Relaxed structures from a DFT study of Ruddlesden-Popper Ca2ZrO4; (001) film at +2% biaxial strain

They can include metastable forms, forms that only their symmetry keeps from distorting, and reference structures, such as a clean host or a free molecule. Many lattices were held, and may come from another functional. Learned potentials proposed many of the starting structures, and made any amorphous part.

A crystal, started in the Ruddlesden–Popper n = 1 structure (Ca2ZrO4), relaxed in PBEsol while clamped as a (001) film:
{"group": "Pbca", "cell": {"a": 5.831, "b": 5.831, "c": 11.554}, "sites": [["Ca", "8c", 0.019, 0.0533, 0.6536], ["O", "8c", 0.1017, 0.0471, 0.17], ["O", "8c", 0.1989, 0.1982, 0.4654], ["Zr", "4a", 0, 0, 0]]}

A crystal, started in the Ruddlesden–Popper n = 1 structure (Ca2ZrO4), relaxed in r2SCAN+rVV10 while clamped as a (001) film:
{"group": "Pbca", "cell": {"a": 5.842, "b": 5.842, "c": 11.579}, "sites": [["Ca", "8c", 0.0171, 0.0538, 0.6538], ["O", "8c", 0.1026, 0.0466, 0.1698], ["O", "8c", 0.2001, 0.1996, 0.4646], ["Zr", "4a", 0, 0, 0]]}

A crystal, started in the Ruddlesden–Popper n = 1 structure (Ca2ZrO4), relaxed in LDA while clamped as a (001) film:
{"group": "Pbca", "cell": {"a": 5.778, "b": 5.778, "c": 11.411}, "sites": [["Ca", "8c", 0.0178, 0.0547, 0.6538], ["O", "8c", 0.1049, 0.049, 0.1705], ["O", "8c", 0.1985, 0.1977, 0.4642], ["Zr", "4a", 0, 0, 0]]}
